Relaxed structures: I4mm BaSrTi2O6(110) [perovskite (100)] on Pnma YCuS2(100)

3 cells of BaSrTi2O6(110) on 4 of YCuS2(100), with [1-10] along [010]; the film is strained by +4.8% and −0.3% in the plane and −1.1% along its normal. The learned potential PET-MAD placed the film on the substrate, for up to three pairs of terminations. DFT then relaxed up to 6 Å on each side of the interface, with the rest of the substrate held and the rest of the film rigid, and the same atoms of each slab alone.

The interface (15 Ba, 24 Cu, 90 O, 48 S, 15 Sr, 30 Ti and 24 Y atoms), relaxed in r2SCAN+rVV10:
246
Lattice="-7.8602 0 0 -3.9301 -12.4583 0 0 0 51.2" pbc="T T F"
S -8.839 -7.745 6.532
S -4.909 -7.745 6.532
S -4.909 -1.516 6.532
S -0.979 -1.516 6.532
Y -6.875 -6.415 7.587
Y -2.944 -6.415 7.587
Y -6.875 -0.186 7.587
Y -2.945 -0.186 7.587
Cu -8.83 -8.601 8.636
Cu -4.9 -8.601 8.636
Cu -4.9 -2.372 8.636
Cu -0.97 -2.372 8.636
S -8.843 -10.948 8.739
S -4.913 -10.948 8.739
S -8.843 -4.719 8.739
S -4.913 -4.719 8.739
S -6.875 -7.816 9.849
S -2.945 -7.816 9.849
S -6.875 -1.587 9.849
S -2.945 -1.587 9.849
Cu -10.807 -10.148 9.863
Cu -6.877 -10.148 9.863
Cu -6.877 -3.919 9.863
Cu -2.947 -3.919 9.863
Y -8.842 -6.251 11.072
Y -4.912 -6.251 11.072
Y -4.912 -0.022 11.072
Y -0.982 -0.022 11.072
S -10.808 -10.967 12.005
S -6.878 -10.967 12.005
S -6.878 -4.738 12.005
S -2.948 -4.738 12.005
S -8.843 -7.852 13.235
S -4.913 -7.852 13.235
S -4.913 -1.623 13.235
S -0.983 -1.623 13.235
Y -10.808 -9.372 14.176
Y -6.878 -9.372 14.176
Y -6.878 -3.143 14.176
Y -2.948 -3.143 14.176
Cu -8.843 -6.995 15.351
Cu -4.913 -6.995 15.351
Cu -4.913 -0.766 15.351
Cu -0.983 -0.766 15.351
S -8.843 -10.888 15.455
S -4.913 -10.888 15.455
S -8.843 -4.659 15.455
S -4.913 -4.659 15.455
S -6.878 -7.799 16.483
S -2.948 -7.799 16.483
S -6.878 -1.57 16.483
S -2.948 -1.57 16.483
Cu -10.808 -11.692 16.587
Cu -6.878 -11.692 16.587
Cu -6.878 -5.463 16.587
Cu -2.948 -5.463 16.587
Y -8.843 -9.316 17.763
Y -4.913 -9.316 17.763
Y -4.913 -3.086 17.763
Y -0.983 -3.086 17.763
S -10.808 -10.835 18.703
S -6.878 -10.835 18.703
S -6.878 -4.606 18.703
S -2.948 -4.606 18.703
S -8.843 -7.721 19.934
S -4.913 -7.721 19.934
S -4.913 -1.491 19.934
S -0.983 -1.491 19.934
Y -6.879 -6.204 20.842
Y -2.947 -6.203 20.842
Y -10.803 -12.425 20.904
Y -6.883 -12.425 20.905
S -8.843 -10.793 21.879
Cu -4.913 -8.586 22.025
S -4.915 -4.671 22.049
S -4.912 -10.894 22.106
Cu -8.845 -8.497 22.056
S -8.843 -4.677 22.051
Cu -4.912 -2.275 22.072
Cu -0.985 -2.274 22.082
Cu -10.769 -10.014 22.872
Cu -6.919 -10.011 22.87
Cu -6.886 -3.787 22.994
Cu -2.945 -3.792 22.994
S -6.874 -7.718 23.308
S -2.953 -7.717 23.306
S -6.868 -1.51 23.259
S -2.958 -1.515 23.26
Y -8.844 -6.143 24.397
Y -4.914 -6.13 24.405
S -7.054 -11.118 24.849
S -10.623 -11.109 24.857
S -6.878 -4.491 25.148
S -2.941 -4.495 25.147
Y -0.978 -0.363 25.092
Y -4.92 -0.709 25.501
O -7.091 -1.211 26.547
O -2.695 -1.215 26.542
O -8.855 -6.911 26.783
O -4.922 -6.807 26.772
O -4.867 -2.66 27.003
O -4.921 -11.31 27.08
Ti -10.863 -10.821 27.096
Ti -6.869 -10.821 27.09
O -8.834 -11.538 27.227
Ti -7.038 -2.949 27.165
Ti -3.002 -2.915 27.154
O -6.831 -9.073 27.273
O -3.035 -9.076 27.282
Ti -6.897 -6.764 27.301
Ti -2.957 -6.747 27.298
O -8.831 -3.083 27.335
O -2.885 -5.034 27.745
O -6.974 -5.056 27.755
Ba -1.007 -0.703 28.987
O -10.82 -11.257 29.109
O -6.874 -11.247 29.114
Ba -8.861 -9.056 29.077
Sr -4.931 -9.013 29.104
O -6.813 -7.189 29.101
O -3.029 -7.174 29.097
O -6.795 -2.707 29.101
O -3.033 -2.704 29.1
Ba -4.935 -4.783 29.225
Sr -4.943 -0.629 29.165
Sr -8.87 -4.735 29.276
O -8.851 -11.204 31.038
Ti -10.841 -11.009 31.036
Ti -6.899 -11.007 31.034
O -8.852 -7.054 31.019
O -0.991 -2.87 31.028
O -4.92 -11.167 31.062
O -6.908 -9.168 31.072
O -2.946 -9.17 31.07
O -4.921 -7.047 31.055
Ti -6.898 -6.893 31.091
Ti -2.98 -6.889 31.091
O -6.902 -5.061 31.057
O -2.954 -5.058 31.055
O -4.921 -2.848 31.117
Ti -6.903 -2.63 31.067
Ti -2.968 -2.63 31.071
O -6.927 -0.832 31.108
O -2.925 -0.833 31.112
O -10.836 -11.21 33.008
O -6.866 -11.204 33.008
Ba -4.932 -8.998 33.007
Sr -8.864 -8.905 33.007
O -6.906 -7.057 33.008
O -2.936 -7.051 33.008
Ba -8.862 -4.845 33.007
Sr -4.934 -4.752 33.007
O -6.866 -2.898 33.008
O -2.976 -2.905 33.008
Ba -4.932 -0.693 33.007
Sr -1.004 -0.6 33.007
O -4.915 -11.193 34.949
O -8.845 -7.04 34.949
O -4.915 -2.888 34.949
O -8.845 -11.191 34.968
Ti -10.839 -10.998 34.957
Ti -6.908 -10.998 34.958
O -6.877 -9.172 34.963
O -2.949 -9.172 34.956
O -4.915 -7.038 34.968
Ti -6.909 -6.846 34.957
Ti -2.978 -6.846 34.958
O -6.879 -5.019 34.956
O -2.946 -5.019 34.963
O -0.985 -2.886 34.968
Ti -6.908 -2.693 34.958
Ti -2.979 -2.693 34.957
O -6.877 -0.867 34.963
O -2.949 -0.867 34.956
O -10.796 -11.204 36.91
O -6.906 -11.21 36.91
Ba -8.862 -8.998 36.909
Sr -4.934 -8.905 36.909
O -6.866 -7.051 36.91
O -2.976 -7.057 36.91
Sr -8.864 -4.752 36.909
Ba -4.932 -4.845 36.909
O -6.906 -2.905 36.91
O -2.936 -2.898 36.91
Ba -1.002 -0.693 36.909
Sr -4.934 -0.6 36.909
O -8.845 -11.193 38.851
O -4.915 -11.191 38.87
Ti -10.838 -10.998 38.86
Ti -6.909 -10.998 38.859
O -6.879 -9.172 38.858
O -2.946 -9.172 38.865
O -8.845 -7.038 38.87
O -4.915 -7.04 38.851
Ti -6.908 -6.846 38.86
Ti -2.979 -6.846 38.859
O -6.877 -5.019 38.865
O -2.949 -5.019 38.858
O -4.915 -2.886 38.87
O -0.985 -2.888 38.851
Ti -6.909 -2.693 38.859
Ti -2.978 -2.693 38.86
O -6.879 -0.867 38.858
O -2.946 -0.867 38.865
O -10.863 -11.218 40.794
O -6.835 -11.216 40.792
Ba -4.928 -8.989 40.762
Sr -8.861 -8.886 40.776
O -6.933 -7.065 40.794
O -2.905 -7.063 40.792
Ba -8.858 -4.837 40.762
Sr -4.931 -4.733 40.776
O -6.835 -2.91 40.792
O -3.003 -2.913 40.794
Ba -4.928 -0.684 40.762
Sr -1.001 -0.58 40.776
O -8.851 -11.164 42.695
O -4.921 -7.011 42.695
O -0.991 -2.858 42.695
O -4.921 -11.124 42.812
Ti -10.821 -10.989 42.792
Ti -6.903 -10.989 42.793
O -6.919 -9.136 42.773
O -2.929 -9.136 42.771
O -8.851 -6.971 42.812
Ti -6.891 -6.837 42.792
Ti -2.973 -6.837 42.793
O -6.859 -4.983 42.771
O -2.989 -4.983 42.773
O -4.921 -2.818 42.812
Ti -6.903 -2.684 42.793
Ti -2.961 -2.684 42.792
O -6.919 -0.83 42.773
O -2.929 -0.83 42.771
Sr -4.926 -8.857 44.385
Sr -8.856 -4.704 44.385
Sr -4.926 -0.551 44.385
O -10.723 -11.24 44.661
O -6.978 -11.24 44.662
Ba -8.857 -8.95 44.662
O -6.793 -7.087 44.661
O -3.048 -7.087 44.662
Ba -4.927 -4.797 44.662
O -6.978 -2.934 44.662
O -2.863 -2.934 44.661
Ba -0.997 -0.644 44.662

The strained slab of I4mm BaSrTi2O6(110) [perovskite (100)] alone (15 Ba, 90 O, 15 Sr and 30 Ti atoms), relaxed in r2SCAN+rVV10:
150
Lattice="-7.8602 0 0 -3.9301 -12.4583 0 0 0 30.72" pbc="T T F"
O -8.821 -11.19 6.618
O -4.896 -11.223 6.593
O -8.828 -7.071 6.593
O -4.893 -7.037 6.618
O -4.895 -2.918 6.591
O -0.96 -2.884 6.617
O -6.824 -9.212 6.718
O -3.011 -9.211 6.718
O -6.94 -5.059 6.718
O -2.893 -5.06 6.718
O -6.823 -0.906 6.718
O -3.01 -0.905 6.719
Ti -10.874 -10.977 6.754
Ti -6.916 -10.977 6.755
Ti -6.94 -6.824 6.754
Ti -2.982 -6.824 6.755
Ti -6.916 -2.67 6.755
Ti -3.014 -2.671 6.754
Sr -4.939 -8.906 8.445
Sr -8.868 -4.754 8.445
Sr -4.939 -0.6 8.447
Ba -8.866 -8.99 8.518
Ba -4.935 -4.838 8.517
Ba -1.006 -0.684 8.518
O -10.803 -11.194 8.59
O -6.893 -11.191 8.593
O -6.873 -7.042 8.59
O -2.963 -7.038 8.592
O -6.892 -2.885 8.592
O -2.942 -2.889 8.59
O -8.851 -11.193 10.525
O -4.921 -7.04 10.525
O -0.99 -2.888 10.525
O -4.92 -11.176 10.554
Ti -10.839 -10.975 10.561
Ti -6.914 -10.973 10.561
O -6.912 -9.165 10.552
O -2.943 -9.167 10.556
O -8.851 -7.023 10.554
Ti -6.907 -6.822 10.561
Ti -2.981 -6.82 10.561
O -6.873 -5.015 10.556
O -2.982 -5.013 10.552
O -4.92 -2.871 10.554
Ti -6.914 -2.667 10.561
Ti -2.979 -2.67 10.561
O -6.912 -0.86 10.552
O -2.943 -0.862 10.556
O -10.838 -11.194 12.486
O -6.867 -11.188 12.485
Ba -4.933 -8.982 12.485
Sr -8.866 -8.889 12.485
O -6.908 -7.041 12.486
O -2.937 -7.035 12.485
Ba -8.864 -4.829 12.485
Sr -4.936 -4.736 12.485
O -6.867 -2.882 12.485
O -2.978 -2.888 12.486
Ba -4.933 -0.676 12.485
Sr -1.006 -0.583 12.485
O -8.847 -11.175 14.445
O -4.917 -11.177 14.426
Ti -10.84 -10.982 14.435
Ti -6.91 -10.982 14.436
O -6.878 -9.156 14.441
O -2.95 -9.156 14.433
O -8.847 -7.024 14.426
O -4.917 -7.022 14.445
Ti -6.91 -6.829 14.435
Ti -2.98 -6.829 14.436
O -6.88 -5.003 14.433
O -2.948 -5.003 14.441
O -4.917 -2.871 14.426
O -0.987 -2.869 14.445
Ti -6.91 -2.676 14.436
Ti -2.98 -2.676 14.435
O -6.878 -0.85 14.441
O -2.95 -0.85 14.433
O -10.797 -11.188 16.387
O -6.908 -11.194 16.387
Ba -8.864 -8.982 16.387
Sr -4.936 -8.889 16.387
O -6.867 -7.035 16.387
O -2.978 -7.041 16.387
Ba -4.933 -4.829 16.387
Sr -8.866 -4.736 16.387
O -6.908 -2.888 16.387
O -2.937 -2.882 16.387
Ba -1.003 -0.676 16.387
Sr -4.936 -0.583 16.387
O -8.847 -11.177 18.328
O -4.917 -11.175 18.347
Ti -10.84 -10.982 18.338
Ti -6.91 -10.982 18.337
O -6.88 -9.156 18.335
O -2.948 -9.156 18.343
O -8.847 -7.022 18.347
O -4.917 -7.024 18.328
Ti -6.91 -6.829 18.338
Ti -2.98 -6.829 18.337
O -6.878 -5.003 18.343
O -2.95 -5.003 18.335
O -4.917 -2.869 18.347
O -0.987 -2.871 18.328
Ti -6.91 -2.676 18.337
Ti -2.98 -2.676 18.338
O -6.88 -0.85 18.335
O -2.948 -0.85 18.343
Ba -4.929 -8.973 20.239
Ba -8.86 -4.82 20.239
Ba -4.93 -0.667 20.239
O -10.865 -11.202 20.272
O -6.837 -11.199 20.27
Sr -8.863 -8.87 20.254
O -6.935 -7.049 20.272
O -2.907 -7.046 20.27
Sr -4.933 -4.717 20.254
O -6.837 -2.894 20.27
O -3.005 -2.896 20.272
Sr -1.003 -0.564 20.254
O -8.853 -11.147 22.173
O -2.93 -9.119 22.249
O -4.923 -6.995 22.173
O -6.86 -4.966 22.249
O -0.992 -2.842 22.173
O -2.93 -0.814 22.249
O -4.923 -11.108 22.29
Ti -10.823 -10.973 22.269
Ti -6.904 -10.973 22.27
O -6.921 -9.119 22.251
O -8.853 -6.955 22.29
Ti -6.893 -6.82 22.269
Ti -2.974 -6.82 22.27
O -2.99 -4.967 22.251
O -4.923 -2.802 22.29
Ti -6.904 -2.667 22.27
Ti -2.963 -2.667 22.269
O -6.92 -0.814 22.251
Sr -4.928 -8.841 23.863
Sr -8.858 -4.688 23.863
Sr -4.928 -0.535 23.863
O -10.725 -11.223 24.138
O -6.979 -11.224 24.14
Ba -8.859 -8.934 24.14
O -6.795 -7.071 24.138
O -3.049 -7.071 24.14
Ba -4.929 -4.781 24.14
O -6.979 -2.918 24.14
O -2.865 -2.918 24.138
Ba -0.999 -0.628 24.14

The interface (15 Ba, 24 Cu, 90 O, 48 S, 15 Sr, 30 Ti and 24 Y atoms), relaxed in r2SCAN+rVV10:
246
Lattice="-7.8602 0 0 -3.9301 -12.4583 0 0 0 53.76" pbc="T T F"
S -8.839 -7.745 7.235
S -4.909 -7.745 7.235
S -4.909 -1.516 7.235
S -0.979 -1.516 7.235
Y -6.875 -6.415 8.291
Y -2.944 -6.415 8.291
Y -6.875 -0.186 8.291
Y -2.945 -0.186 8.291
Cu -8.83 -8.601 9.339
Cu -4.9 -8.601 9.339
Cu -4.9 -2.372 9.339
Cu -0.97 -2.372 9.339
S -8.843 -10.948 9.442
S -4.913 -10.948 9.442
S -8.843 -4.719 9.442
S -4.913 -4.719 9.442
Cu -10.807 -10.148 10.566
Cu -6.877 -10.148 10.566
S -6.875 -7.816 10.552
S -2.945 -7.816 10.552
Cu -6.877 -3.919 10.566
Cu -2.947 -3.919 10.566
S -6.875 -1.587 10.552
S -2.945 -1.587 10.552
Y -8.842 -6.251 11.775
Y -4.912 -6.251 11.775
Y -4.912 -0.022 11.775
Y -0.982 -0.022 11.775
S -10.808 -10.967 12.708
S -6.878 -10.967 12.708
S -6.878 -4.738 12.708
S -2.948 -4.738 12.708
S -8.843 -7.852 13.939
S -4.913 -7.852 13.939
S -4.913 -1.623 13.939
S -0.983 -1.623 13.939
Y -10.808 -9.372 14.879
Y -6.878 -9.372 14.879
Y -6.878 -3.143 14.879
Y -2.948 -3.143 14.879
Cu -8.843 -6.995 16.055
Cu -4.913 -6.995 16.055
Cu -4.913 -0.766 16.055
Cu -0.983 -0.766 16.055
S -8.843 -10.888 16.159
S -4.913 -10.888 16.159
S -8.843 -4.659 16.159
S -4.913 -4.659 16.159
S -6.878 -7.799 17.187
S -2.948 -7.799 17.187
S -6.878 -1.57 17.187
S -2.948 -1.57 17.187
Cu -10.808 -11.692 17.291
Cu -6.878 -11.692 17.291
Cu -6.878 -5.463 17.291
Cu -2.948 -5.463 17.291
Y -8.843 -9.316 18.466
Y -4.913 -9.316 18.466
Y -4.913 -3.086 18.466
Y -0.983 -3.086 18.466
S -10.808 -10.835 19.407
S -6.878 -10.835 19.407
S -6.878 -4.606 19.407
S -2.948 -4.606 19.407
S -8.843 -7.721 20.637
S -4.913 -7.721 20.637
S -4.913 -1.491 20.637
S -0.983 -1.491 20.637
Y -10.808 -12.438 21.528
Y -6.878 -12.436 21.523
Y -6.878 -6.191 21.616
Y -2.947 -6.191 21.617
S -8.826 -10.813 22.749
S -4.929 -10.813 22.749
Cu -4.948 -2.371 22.733
Cu -0.947 -2.371 22.733
Cu -8.831 -8.446 22.827
Cu -4.924 -8.446 22.827
S -8.815 -4.682 22.819
S -4.94 -4.682 22.819
Cu -2.948 -3.852 23.658
Cu -10.808 -10.021 23.891
Cu -6.878 -3.943 23.903
S -6.877 -1.524 23.892
S -2.947 -1.49 23.854
Cu -6.878 -10.029 24.023
S -6.877 -7.731 24.04
S -2.947 -7.716 23.983
Y -8.847 -12.334 24.867
Y -4.907 -12.334 24.867
Y -8.874 -6.242 25.575
Y -4.88 -6.242 25.574
S -2.947 -4.437 25.836
S -10.807 -10.935 25.991
S -6.877 -11.067 26.118
S -6.877 -4.501 26.119
O -8.986 -7.079 27.437
O -4.769 -7.078 27.437
Ba -6.877 -8.366 28.379
Sr -2.947 -8.363 28.467
Ba -10.809 -12.303 28.724
Ba -2.948 -3.835 28.665
O -8.857 -10.311 28.849
O -4.893 -10.309 28.849
O -4.859 -1.76 28.779
O -1.031 -1.761 28.779
Sr -6.879 -12.281 28.902
Sr -6.878 -3.766 28.878
O -6.876 -5.913 30.318
O -2.947 -6.013 30.383
O -8.851 -3.931 30.527
O -4.903 -3.931 30.528
Ti -8.856 -10.395 30.63
Ti -4.902 -10.394 30.63
O -8.782 -7.957 30.625
O -4.972 -7.956 30.624
Ti -4.902 -1.958 30.604
Ti -0.999 -1.96 30.604
O -6.876 -10.25 30.729
Ti -8.835 -6.165 30.743
Ti -4.921 -6.165 30.743
O -6.875 -1.9 30.679
O -2.945 -1.89 30.728
O -8.872 -12.277 30.765
O -4.882 -12.276 30.765
O -10.806 -10.222 30.754
O -8.853 -5.986 32.547
O -4.895 -5.987 32.548
Sr -10.815 -12.427 32.641
Sr -6.882 -8.444 32.599
Ba -2.949 -8.276 32.598
Ba -6.882 -3.962 32.604
Sr -2.957 -3.92 32.597
O -4.912 -1.924 32.649
O -0.973 -1.925 32.65
Ba -6.881 -12.351 32.667
O -8.812 -10.106 32.68
O -4.935 -10.103 32.679
O -8.83 -12.188 34.581
O -4.902 -12.188 34.573
Ti -8.862 -10.362 34.575
Ti -4.932 -10.362 34.575
O -10.799 -10.169 34.585
O -6.869 -10.167 34.566
O -8.832 -8.035 34.573
O -4.9 -8.035 34.581
Ti -8.862 -6.209 34.575
Ti -4.932 -6.209 34.575
O -6.869 -6.016 34.585
O -2.939 -6.014 34.566
O -8.83 -3.882 34.581
O -4.902 -3.882 34.573
Ti -4.932 -2.056 34.575
Ti -1.002 -2.056 34.575
O -6.869 -1.861 34.566
O -2.938 -1.863 34.585
Sr -6.888 -12.455 36.526
Ba -10.815 -12.362 36.526
O -4.889 -10.156 36.527
O -8.86 -10.15 36.527
Sr -2.958 -8.302 36.526
Ba -6.885 -8.209 36.526
O -8.819 -6.003 36.527
O -4.93 -5.997 36.527
Sr -6.888 -4.149 36.526
Ba -2.955 -4.056 36.526
O -4.889 -1.85 36.527
O -1 -1.844 36.527
O -8.832 -12.188 38.475
O -4.9 -12.188 38.483
Ti -8.862 -10.362 38.477
Ti -4.932 -10.362 38.478
O -10.799 -10.167 38.468
O -6.869 -10.169 38.487
O -8.83 -8.035 38.483
O -4.902 -8.035 38.475
Ti -8.862 -6.209 38.478
Ti -4.932 -6.209 38.477
O -6.869 -6.014 38.468
O -2.938 -6.016 38.487
O -8.832 -3.882 38.475
O -4.9 -3.882 38.483
Ti -4.932 -2.056 38.478
Ti -1.002 -2.056 38.477
O -6.869 -1.863 38.487
O -2.939 -1.861 38.468
Sr -10.818 -12.455 40.428
Ba -6.885 -12.362 40.428
O -8.819 -10.156 40.429
O -4.93 -10.15 40.429
Sr -6.888 -8.302 40.428
Ba -2.955 -8.209 40.428
O -8.86 -5.997 40.429
O -4.889 -6.003 40.429
Ba -6.885 -4.056 40.428
Sr -2.958 -4.149 40.428
O -0.959 -1.85 40.429
O -4.93 -1.844 40.429
O -8.857 -12.172 42.362
O -4.898 -12.171 42.358
Ti -8.864 -10.37 42.351
Ti -4.931 -10.369 42.351
O -10.8 -10.15 42.389
O -6.87 -10.156 42.356
O -8.829 -8.018 42.358
O -4.927 -8.019 42.362
Ti -8.861 -6.216 42.351
Ti -4.934 -6.217 42.351
O -6.87 -5.997 42.389
O -2.94 -6.003 42.356
O -8.857 -3.867 42.362
O -4.898 -3.865 42.358
Ti -4.931 -2.063 42.351
Ti -1.004 -2.064 42.351
O -6.87 -1.85 42.356
O -2.94 -1.845 42.389
O -8.848 -10.152 44.32
O -4.899 -10.152 44.321
O -8.829 -5.999 44.321
O -4.918 -6 44.32
O -4.899 -1.846 44.321
O -0.988 -1.847 44.32
Ba -10.812 -12.358 44.396
Ba -6.882 -8.206 44.396
Ba -2.952 -4.053 44.396
Sr -6.883 -12.453 44.463
Sr -2.953 -8.3 44.463
Sr -6.883 -4.148 44.463
O -8.775 -12.136 46.197
O -4.971 -12.134 46.198
Ti -8.839 -10.373 46.157
Ti -4.941 -10.371 46.159
O -8.901 -7.981 46.198
O -4.845 -7.983 46.197
Ti -8.871 -6.218 46.159
Ti -4.909 -6.22 46.157
O -8.775 -3.83 46.197
O -4.971 -3.828 46.198
Ti -4.941 -2.065 46.159
Ti -0.979 -2.067 46.157
O -10.792 -10.162 46.302
O -6.865 -10.119 46.333
O -6.862 -6.009 46.302
O -2.935 -5.966 46.333
O -2.932 -1.856 46.302
O -6.865 -1.814 46.333

The strained slab of I4mm BaSrTi2O6(110) [perovskite (100)] alone (15 Ba, 90 O, 15 Sr and 30 Ti atoms), relaxed in r2SCAN+rVV10:
150
Lattice="-7.8602 0 0 -3.9301 -12.4583 0 0 0 30.72" pbc="T T F"
Ba -10.809 -12.355 6.581
O -8.933 -10.078 6.577
O -4.814 -10.078 6.577
Ba -6.879 -8.203 6.581
O -8.745 -5.925 6.577
O -5.004 -5.925 6.577
Ba -2.949 -4.05 6.581
O -4.814 -1.772 6.577
O -1.073 -1.772 6.577
Sr -6.879 -12.444 6.855
Sr -2.948 -8.291 6.855
Sr -6.879 -4.138 6.855
Ti -8.853 -10.319 8.45
Ti -4.909 -10.319 8.45
O -6.874 -10.196 8.428
Ti -8.838 -6.166 8.45
Ti -4.922 -6.167 8.45
O -2.945 -6.043 8.428
Ti -4.909 -2.013 8.45
Ti -0.993 -2.014 8.45
O -6.874 -1.89 8.427
O -8.879 -12.177 8.475
O -4.873 -12.177 8.476
O -10.804 -10.144 8.548
O -8.804 -8.024 8.476
O -4.949 -8.024 8.474
O -6.875 -5.991 8.547
O -8.879 -3.871 8.474
O -4.874 -3.871 8.476
O -2.944 -1.838 8.548
O -8.791 -10.1 10.445
O -4.954 -10.098 10.443
O -8.884 -5.945 10.443
O -4.861 -5.947 10.445
O -4.954 -1.792 10.443
O -0.93 -1.795 10.445
Sr -10.814 -12.411 10.466
Ba -6.881 -12.316 10.484
Sr -6.884 -8.258 10.467
Ba -2.95 -8.163 10.484
Sr -2.954 -4.105 10.466
Ba -6.881 -4.01 10.484
O -8.829 -12.139 12.388
O -4.901 -12.139 12.38
Ti -8.861 -10.313 12.383
Ti -4.931 -10.313 12.382
O -10.797 -10.12 12.392
O -6.868 -10.118 12.373
O -8.831 -7.986 12.38
O -4.899 -7.986 12.388
Ti -8.861 -6.16 12.382
Ti -4.931 -6.16 12.383
O -6.868 -5.967 12.392
O -2.938 -5.965 12.373
O -8.829 -3.833 12.388
O -4.901 -3.833 12.38
Ti -4.931 -2.007 12.382
Ti -1 -2.007 12.383
O -6.868 -1.812 12.373
O -2.937 -1.814 12.392
Sr -6.887 -12.406 14.334
Ba -10.814 -12.313 14.334
O -8.859 -10.101 14.335
O -4.888 -10.107 14.334
Sr -2.957 -8.253 14.334
Ba -6.884 -8.16 14.334
O -8.818 -5.954 14.334
O -4.928 -5.948 14.335
Sr -6.887 -4.1 14.334
Ba -2.954 -4.007 14.334
O -4.888 -1.801 14.334
O -0.998 -1.795 14.335
O -8.831 -12.139 16.282
O -4.899 -12.139 16.29
Ti -8.861 -10.313 16.284
Ti -4.931 -10.313 16.285
O -10.798 -10.118 16.275
O -6.867 -10.12 16.294
O -8.829 -7.986 16.29
O -4.901 -7.986 16.282
Ti -8.861 -6.16 16.285
Ti -4.931 -6.16 16.284
O -6.868 -5.965 16.275
O -2.937 -5.967 16.294
O -8.831 -3.833 16.282
O -4.899 -3.833 16.29
Ti -4.931 -2.007 16.285
Ti -1.001 -2.007 16.284
O -6.868 -1.814 16.294
O -2.938 -1.812 16.275
Sr -10.817 -12.406 18.236
Ba -6.884 -12.313 18.236
O -8.818 -10.107 18.236
O -4.928 -10.101 18.237
Sr -6.887 -8.253 18.236
Ba -2.954 -8.16 18.236
O -4.888 -5.954 18.236
O -8.858 -5.948 18.237
Sr -2.957 -4.1 18.236
Ba -6.884 -4.007 18.236
O -4.928 -1.795 18.237
O -0.958 -1.801 18.236
O -8.856 -12.123 20.169
O -4.897 -12.122 20.166
Ti -8.863 -10.321 20.159
Ti -4.93 -10.32 20.158
O -10.799 -10.101 20.197
O -6.869 -10.107 20.164
O -8.827 -7.969 20.166
O -4.926 -7.97 20.169
Ti -8.86 -6.167 20.158
Ti -4.933 -6.168 20.159
O -2.939 -5.954 20.164
O -6.869 -5.949 20.197
O -8.856 -3.818 20.169
O -4.897 -3.817 20.166
Ti -4.93 -2.014 20.158
Ti -1.003 -2.015 20.159
O -6.869 -1.801 20.164
O -2.939 -1.796 20.197
O -8.847 -10.103 22.127
O -4.898 -10.103 22.128
O -8.828 -5.95 22.128
O -4.917 -5.951 22.127
O -4.898 -1.797 22.128
O -0.987 -1.798 22.127
Ba -10.811 -12.31 22.203
Ba -6.881 -8.157 22.203
Ba -2.951 -4.004 22.203
Sr -6.882 -12.404 22.27
Sr -2.952 -8.252 22.27
Sr -6.882 -4.099 22.27
O -8.774 -12.087 24.004
O -4.97 -12.085 24.006
Ti -8.838 -10.324 23.965
Ti -4.94 -10.322 23.966
O -8.9 -7.932 24.006
O -4.844 -7.934 24.004
Ti -8.87 -6.169 23.966
Ti -4.908 -6.171 23.965
O -8.774 -3.781 24.004
O -4.97 -3.779 24.006
Ti -4.94 -2.016 23.966
Ti -0.978 -2.018 23.965
O -10.791 -10.113 24.11
O -6.864 -10.07 24.14
O -6.861 -5.96 24.11
O -2.934 -5.918 24.14
O -6.864 -1.765 24.14
O -2.931 -1.807 24.11
